Relaxed structures from a DFT study of C on O's site next to Ge on Ga's site in Ga2O3 (C2/m); on the O site with 4 Ga at 1.87 to 2.07 Å and the Ga site with 4 O at 1.84 to 1.87 Å

They can include metastable forms, forms that only their symmetry keeps from distorting, and reference structures, such as a clean host or a free molecule. Many lattices were held, and may come from another functional. Learned potentials proposed many of the starting structures, and made any amorphous part.

A supercell with the defect (1 C, 67 Ga, 1 Ge and 101 O atoms, charge -1), relaxed in r2SCAN:
170
Lattice="-3.3507 -4.5598 -11.2842 -1.3888 -12.1593 5.641 -10.8679 6.0797 -5.6454" pbc="T T T"
Ga -13.518 -1.52 -15.261
Ga -13.527 1.514 -15.258
O -13.038 -4.561 -13.482
O -13.054 -1.524 -13.486
O -13.076 1.501 -13.486
Ga -10.172 -3.032 -12.95
Ga -10.181 0.013 -12.942
O -9.193 -4.559 -12.648
O -9.187 -1.508 -12.647
Ga -13.406 -6.076 -12.318
Ga -13.4 -3.039 -12.329
Ga -13.412 -0.003 -12.321
O -11.509 -6.071 -11.616
O -5.401 -4.569 -11.627
O -11.512 -3.038 -11.644
O -11.515 -0.019 -11.64
O -13.561 -7.582 -10.915
O -7.446 -6.091 -10.931
O -13.563 -4.567 -10.923
O -7.445 -3.037 -10.924
O -13.576 -1.532 -10.923
Ga -11.691 -10.636 -10.234
Ga -11.672 -7.604 -10.242
Ga -5.558 -6.089 -10.248
Ga -11.668 -4.546 -10.244
Ga -5.57 -3.052 -10.239
Ga -11.679 -1.509 -10.242
Ga -11.674 1.535 -10.249
O -9.767 -7.599 -9.925
O -3.654 -6.088 -9.906
O -9.763 -4.558 -9.923
O -9.768 -1.521 -9.912
O -9.755 1.513 -9.913
Ga -8.778 -9.121 -9.632
Ga -8.775 -6.081 -9.627
Ga -8.775 -3.039 -9.62
Ga -8.77 -0.005 -9.62
O -12.057 -12.148 -9.071
O -12.026 -9.109 -9.081
O -5.906 -7.617 -9.092
O -5.932 -4.577 -9.082
O -12.016 -3.038 -9.088
O -5.896 -1.523 -9.079
O -12.021 0.007 -9.081
O -12.001 3.062 -9.108
O -11.953 -6.074 -9.031
O -8.309 -12.158 -7.856
O -8.309 -9.115 -7.857
O -8.28 -6.082 -7.86
O -8.303 -3.047 -7.848
O -8.296 -0.004 -7.847
Ga -5.441 -10.657 -7.321
Ga -11.578 -9.109 -7.303
Ga -5.439 -7.623 -7.317
Ga -5.454 -4.586 -7.314
Ga -11.571 -3.042 -7.307
Ga -5.407 -1.521 -7.299
Ga -11.553 0 -7.306
Ga -11.56 3.049 -7.334
Ge -11.619 -6.077 -7.249
O -10.555 -7.555 -7.095
O -10.553 -4.6 -7.095
O -4.441 -12.173 -7.027
O -10.564 -10.626 -7.026
O -4.438 -9.14 -7.027
O -4.455 -6.102 -7.014
O -4.471 -3.074 -7.016
O -10.554 -1.527 -7.026
O -10.561 1.526 -7.019
O -10.563 4.559 -6.983
Ga -8.664 -13.678 -6.693
Ga -8.662 -10.639 -6.699
Ga -8.643 -7.595 -6.698
Ga -8.643 -4.569 -6.694
Ga -2.555 -3.046 -6.671
Ga -8.65 -1.522 -6.689
Ga -8.652 1.515 -6.681
O -6.775 -13.685 -6.021
O -6.779 -10.643 -6.017
O -12.907 -9.213 -6.032
O -6.776 -7.603 -6.013
C -12.929 -6.08 -5.99
O -6.78 -4.57 -5.999
O -6.763 -1.518 -6.002
O -6.762 1.513 -5.996
O -8.827 -12.163 -5.29
O -8.832 -9.123 -5.301
O -8.836 -6.083 -5.307
O -2.713 -4.603 -5.275
O -8.828 -3.038 -5.299
O -2.774 -1.65 -5.276
O -8.823 0.002 -5.287
O -8.827 3.037 -5.276
Ga -6.946 -12.168 -4.609
Ga -6.955 -9.121 -4.605
Ga -13.069 -7.535 -4.649
Ga -6.954 -6.077 -4.604
Ga -6.952 -3.038 -4.598
Ga -6.934 0.004 -4.598
Ga -6.951 3.047 -4.591
O -5.059 -15.226 -4.307
O -5.043 -12.16 -4.314
O -5.056 -9.099 -4.324
O -5.054 -6.077 -4.275
O -11.142 -1.513 -4.273
O -5.041 0 -4.25
O -11.153 1.517 -4.274
O -11.117 -7.619 -4.217
O -11.113 -4.537 -4.22
O -5.074 -3.056 -4.241
Ga -4.077 -13.699 -4.016
Ga -4.075 -10.623 -4.015
Ga -10.145 -9.132 -3.962
Ga -4.056 -7.594 -3.981
Ga -10.161 -6.079 -3.97
Ga -4.05 -4.56 -3.984
Ga -10.141 -3.025 -3.958
Ga -4.053 -1.534 -3.978
Ga -10.153 0.003 -3.974
O -7.324 -7.596 -3.453
O -7.288 -10.645 -3.442
O -7.335 -4.561 -3.444
O -7.318 -1.515 -3.437
O -7.309 1.522 -3.435
O -3.639 -13.746 -2.258
O -3.637 -10.571 -2.261
O -9.667 -9.131 -2.187
O -3.598 -7.584 -2.212
O -9.672 -6.079 -2.191
O -3.581 -4.559 -2.209
O -9.663 -3.023 -2.183
O -3.604 -1.531 -2.197
O -3.605 1.525 -2.196
Ga -6.803 -10.644 -1.66
Ga -6.858 -7.587 -1.675
Ga -6.846 -4.555 -1.674
Ga -6.837 -1.517 -1.663
O -5.797 -12.16 -1.376
O -5.863 -9.092 -1.384
O -5.853 -6.071 -1.381
O -11.947 -4.558 -1.354
O -5.85 -3.041 -1.371
Ga -3.853 -12.157 -1.106
Ga -3.924 -0.005 -1.058
Ga -3.944 -9.113 -1.033
Ga -10.052 -7.599 -1.046
Ga -3.935 -6.079 -1.049
Ga -10.047 -4.558 -1.047
Ga -3.934 -3.045 -1.047
O -2.038 -9.024 -0.394
O -2.029 -6.061 -0.368
O -8.167 -4.553 -0.352
O -2.031 -3.042 -0.374
O -8.174 -7.589 -0.348
O -4.093 -4.556 0.349
O -4.164 -10.509 0.362
O -4.102 -7.558 0.354
O -10.223 -6.071 0.368
Ga -2.199 -10.704 0.996
Ga -2.192 -7.614 1.023
Ga -2.191 -4.569 1.023
O -6.458 -9.101 1.4
O -6.432 -6.074 1.37
Ga -5.44 -10.624 1.662
Ga -5.434 -7.596 1.652
O -2.526 -9.141 2.17
O -2.549 -6.088 2.188
O -2.65 -12.158 2.291
Ga -2.088 -9.137 3.945
Ga -2.086 -12.16 4.005
